Relaxed structures from a DFT study of amorphous Ta50C25N25

They can include metastable forms and reference structures, such as a clean host or a free molecule. Learned potentials proposed many of the starting structures, and made any amorphous part.

A host's cell (28 C, 28 N and 56 Ta atoms), relaxed in r2SCAN with forces of up to 0.28 eV/Å left:
112
Lattice="10.9231 0.0665 -0.241 0.0669 10.9614 -0.185 -0.2429 -0.1852 11.2615" pbc="T T T"
C 10.903 10.853 -0.371
Ta 9.973 6.777 -0.135
C 0.911 8.215 -0.148
Ta 7.947 10.787 -0.122
N 8.825 8.818 -0.032
C 8.771 1.767 0.05
N 5.894 10.316 0.108
Ta 5.197 1.458 0.215
Ta 4.387 4.272 0.35
N 8.21 5.691 0.289
Ta 2.024 6.435 0.443
Ta 4.856 8.136 0.473
N 6.133 3.162 1.028
C 5.636 6.107 1.038
Ta 2.257 9.557 1.109
Ta 10.46 9.201 1.281
Ta 10.521 1.427 1.424
Ta 2.43 2.088 1.438
Ta 7.595 7.554 1.391
C 9.3 3.597 1.75
Ta 7.766 2.119 1.839
Ta 0.38 4.517 1.827
C 2.607 4.637 1.791
C 3.166 7.657 1.841
C 0.091 6.768 1.944
N 4.33 1.167 2.044
Ta 7.213 4.861 2.035
Ta 5.878 10.698 2.18
N 5.941 8.631 2.336
Ta 4.245 5.831 2.625
N 8.873 8.63 2.678
N 0.88 2.634 2.807
C 9.46 4.566 2.804
C 0.362 10.727 2.868
Ta 5.154 2.934 2.981
N 7.411 6.551 3.332
Ta 9.546 6.607 3.323
Ta 1.579 7.037 3.33
Ta 8.974 10.659 3.308
Ta 4.095 8.711 3.547
Ta 3.25 0.825 3.837
C 7.056 3.648 3.916
Ta 2.209 3.927 3.89
N 6.971 10.582 3.895
C 9.136 1.716 3.982
N 4.224 4.36 4.144
Ta 7.253 8.466 4.199
Ta 1.344 9.603 4.382
Ta 0.334 1.545 4.561
Ta 7.078 1.636 4.684
N 4.951 1.635 4.806
Ta 9.031 3.758 4.787
C 0.095 7.751 4.941
N 2.655 7.78 4.974
Ta 6.825 5.615 5.089
C 3.327 10.291 5.083
C 9.574 7.91 5.187
C 8.923 9.38 5.254
N 2.344 2.16 5.41
Ta 3.874 6.123 5.377
Ta 5.468 10.525 5.379
N 2.416 4.753 5.891
Ta 4.233 3.272 5.976
N 0.341 0.008 6.059
N 10.442 2.621 6.101
C 7.152 7.412 6.106
Ta 9.317 0.815 6.448
Ta 10.706 9.196 6.419
N 5.327 5.104 6.549
Ta 1.28 6.579 6.458
C 7.169 0.483 6.571
N 8.096 4.647 6.638
Ta 3.435 8.823 6.594
Ta 2.159 0.435 6.765
Ta 1.381 3.417 7.012
N -0.106 5.132 7.02
Ta 8.977 6.602 6.958
Ta 7.539 9.363 7.061
N 5.36 9.276 7.161
N 5.391 2.486 7.437
Ta 5.517 7.133 7.544
C 3.182 6.962 7.609
Ta 9.481 3.496 7.689
N 9.744 10.51 7.907
Ta 6.53 4.075 8.04
C 0.291 7.68 8.081
N 2.761 10.019 8.144
N 1.802 1.748 8.328
Ta 6.572 1.107 8.491
N 2.035 4.292 8.787
Ta 3.776 2.822 8.857
C 7.913 2.67 8.997
Ta 0.134 5.613 9.078
C 9.211 6.806 9.098
N 7.035 10.103 9.105
Ta 3.321 5.751 9.288
Ta 2.032 8.245 9.324
Ta 10.22 9.015 9.346
Ta 4.894 9.648 9.32
N 4.63 0.851 9.406
Ta 9.533 1.104 9.52
Ta 7.573 8.045 9.521
C 4.965 4.343 9.569
C 5.333 7.544 9.669
Ta 2.49 0.417 9.915
Ta 0.888 2.924 10.125
Ta 6.264 5.766 10.376
C 3.194 9.482 10.685
C 3.037 2.384 10.845
Ta 8.876 3.715 10.777
C 0.032 4.72 11.015
C 0.689 0.711 11.192

A host's cell (28 C, 28 N and 56 Ta atoms), relaxed in r2SCAN with forces of up to 0.27 eV/Å left:
112
Lattice="11.3473 -0.2219 0.231 -0.2221 11.0636 -0.0803 0.2305 -0.0804 10.8568" pbc="T T T"
Ta 1.198 8.05 0.129
C 4.053 10.53 0.129
Ta 5.798 3.196 0.222
N 10.42 0.663 0.269
Ta 10.087 6.443 0.31
C 7.969 2.356 0.424
N 4.742 5.019 0.703
Ta 6.694 6.023 0.845
Ta 7.469 8.996 0.828
Ta 2.973 6.059 0.906
Ta 10.538 9.719 1.007
C 0.665 5.945 1.09
C 3.145 8.209 1.225
Ta 2.208 10.365 1.209
C 8.696 5.11 1.267
Ta 0.334 1.748 1.538
N 4.258 2.542 1.492
N 5.813 7.919 1.544
Ta 8.683 0.694 1.558
C 0.775 9.013 2.048
Ta 4.848 9.779 2.106
Ta 10.449 4.22 2.244
Ta 7.638 3.41 2.37
N 7.169 10.429 2.475
N 1.737 0.77 2.645
Ta 4.688 4.291 2.673
C 10.36 0.006 2.82
Ta 1.648 4.812 2.946
C 6.512 5.414 2.923
Ta 11.181 7.046 2.968
Ta 3.479 1.582 3.122
C 3.572 6.143 3.095
N 5.102 0.481 3.228
N 0.292 3.115 3.225
Ta 8.48 6.227 3.204
Ta 2.569 8.027 3.219
Ta 5.513 7.188 3.541
Ta 8.666 9.704 3.739
Ta 0.398 10.384 3.704
N 9.068 4.045 3.781
N 6.072 3.028 3.91
Ta 6.921 1.04 4.021
N 3.009 3.44 4.007
N 7.617 7.965 3.965
N 1.219 6.529 4.104
Ta 10.019 1.695 4.228
C 4.228 8.943 4.259
N 9.887 6.681 4.665
Ta 6.667 4.756 4.976
N 0.266 0.939 5.106
Ta 4.702 -0.126 5.215
C 8.632 0.185 5.255
Ta 1.133 2.958 5.27
C 4.744 5.298 5.4
Ta 2.729 5.595 5.371
C 5.112 8.735 5.44
Ta 0.065 7.666 5.535
Ta 4.383 3.025 5.621
Ta 9.543 4.78 5.64
N 10.345 2.859 6.046
Ta 8.279 7.534 5.951
C 0.807 9.679 5.979
C 6.162 1.238 6.092
N 7.839 3.553 6.053
Ta 2.796 8.979 6.129
Ta 10.08 10.225 6.292
Ta 1.942 0.606 6.429
Ta 6.954 10.2 6.42
C 1.151 4.745 6.65
Ta 5.146 6.98 6.619
Ta 8.356 1.741 6.71
N 2.895 7.069 6.652
C 11.368 5.424 6.859
C 7.004 5.859 6.935
C 3.56 10.696 7.05
C 9.97 8.274 7.245
C 8.396 5.799 7.353
N 7.163 8.475 7.527
C 1.089 2.142 7.564
Ta 4.94 1.249 7.835
C 4.773 3.544 7.813
Ta 2.609 3.607 7.847
Ta 6.871 3.906 7.859
Ta 10.895 3.328 8.004
N 7.782 0.166 8.211
Ta 10.195 6.419 8.273
Ta 0.345 9.32 8.271
N 8.778 2.836 8.484
N 10.311 10.695 8.457
Ta 2.721 6.961 8.642
Ta 8.646 9.371 8.724
C 4.878 6.995 8.752
Ta 6.98 6.838 8.868
Ta 3.017 10.102 9.016
N 0.542 7.374 9.169
Ta 0.82 1.025 9.322
Ta 4.725 4.97 9.447
Ta 9.203 1.077 9.568
N 2.631 5.04 9.588
N 10.671 4.764 9.658
N 5.631 1.628 9.785
C 6.945 4.771 9.83
Ta 6.016 10.804 9.879
C 8.72 7.508 10.069
C 1.189 10.054 10.21
Ta 8.8 3.937 10.283
Ta 0.959 4.212 10.441
Ta 4.791 8.227 10.52
N 7.97 10.59 10.53
C 9.618 8.464 10.613
Ta 3.687 1.479 10.746
N 1.796 2.321 10.675

A host's cell (28 C, 28 N and 56 Ta atoms), relaxed in r2SCAN with forces of up to 0.26 eV/Å left:
112
Lattice="11.0554 0.1367 -0.0296 0.1336 10.9486 0.1239 -0.0295 0.1236 11.1413" pbc="T T T"
C 6.694 0.401 0.085
Ta 10.559 8.082 0.173
Ta 9.071 0.706 0.419
C 5.09 3.178 0.379
N 3.904 8.75 0.57
N 2.056 3.472 0.737
C 8.199 3.461 0.72
N 9.534 9.736 0.669
Ta 2.465 10.107 0.938
C 1.308 7.184 0.961
N 11.009 1.416 1.189
Ta 3.579 1.959 1.185
Ta 8.818 5.59 1.153
N 6.809 8.627 1.509
Ta 6.631 2.075 1.564
Ta 3.201 6.812 1.838
Ta 5.529 10.391 1.839
N 9.508 7.488 2.01
Ta 5.41 4.84 2.143
Ta 9.687 2.933 2.158
C 8.51 0.908 2.478
Ta 0.361 6.345 2.643
N 4.839 1.206 2.65
Ta 2.37 4.148 2.69
Ta 8.688 9.42 2.655
N 7.178 5.864 2.839
N 1.813 10.117 2.865
Ta 0.007 0.308 3.017
C 7.242 0.319 2.956
N 2.521 1.976 3.118
C 9.909 4.888 3.052
Ta 6.114 7.637 3.197
C 6.398 3.332 3.312
C 0.192 4.277 3.454
C 2.243 6.1 3.67
N 4.899 9.469 3.739
Ta 3.234 0.109 3.807
N 10.349 9.664 3.762
Ta 8.84 6.69 3.859
C 2.817 7.421 3.885
Ta 4.488 2.712 4.103
Ta 7.735 2.089 4.265
C 7.854 8.544 4.428
C 9.926 2.195 4.49
Ta 0.976 2.436 4.534
N 10.95 7.173 4.513
Ta 1.167 8.852 4.474
Ta 6.698 4.887 4.751
Ta 3.966 5.574 4.758
Ta 6.618 10.175 4.802
N 2.597 3.777 4.904
N 10.479 1.011 4.951
N 5.703 6.757 5.104
Ta 9.62 4.118 5.162
Ta 1.106 5.334 5.415
Ta 4.093 8.288 5.407
N 4.398 1.197 5.571
Ta 9.398 10.254 5.585
C 2.714 9.833 5.776
N 7.682 3.424 5.934
C 7.526 0.529 6.039
N 4.939 3.924 5.994
Ta 1.066 0.207 6.216
Ta 7.269 7.564 6.336
Ta 10.24 7.615 6.308
N 5.584 9.183 6.583
C 11.107 9.468 6.578
Ta 6.107 2.141 6.678
Ta 3.086 2.742 6.74
C 3.455 6.743 6.8
N 9.953 4.369 7.147
N 0.735 6.519 7.239
Ta 4.114 10.806 7.231
C 8.276 0.633 7.259
Ta 7.914 4.872 7.505
Ta 1.848 8.426 7.455
Ta 0.412 2.958 7.648
N 8.862 6.845 7.621
Ta 4.942 4.884 7.837
N 6.412 6.387 7.939
Ta 7.023 9.945 7.918
N 0.321 0.965 8.036
Ta 2.272 5.585 8.339
Ta 4.843 7.798 8.289
Ta 10.029 10.741 8.534
C 6.316 3.285 8.593
Ta 10.454 5.813 8.588
C 3.288 3.761 8.752
N 3.377 9.293 8.833
C 7.732 3.339 8.935
Ta 2.051 10.981 9.158
Ta 7.4 1.275 9.272
Ta 4.487 2.252 9.421
Ta 7.895 7.148 9.444
C 0.441 3.932 9.473
C 0.547 9.109 9.461
C 4.1 6.396 9.616
C 6.242 8.726 9.598
N 9.596 1.472 9.741
Ta 9.408 3.496 10.07
Ta 4.83 10.393 10.179
Ta 2.396 7.811 10.273
C 9.756 6.358 10.482
C 2.885 1.001 10.637
Ta 6.642 4.29 10.579
C 1.08 9.643 10.671
Ta 0.927 2.271 10.848
Ta 3.598 4.821 10.874
Ta 7.597 9.576 10.941
N 6.988 6.203 11.125
Ta 0.744 5.237 11.176
Ta 5.416 7.484 11.182
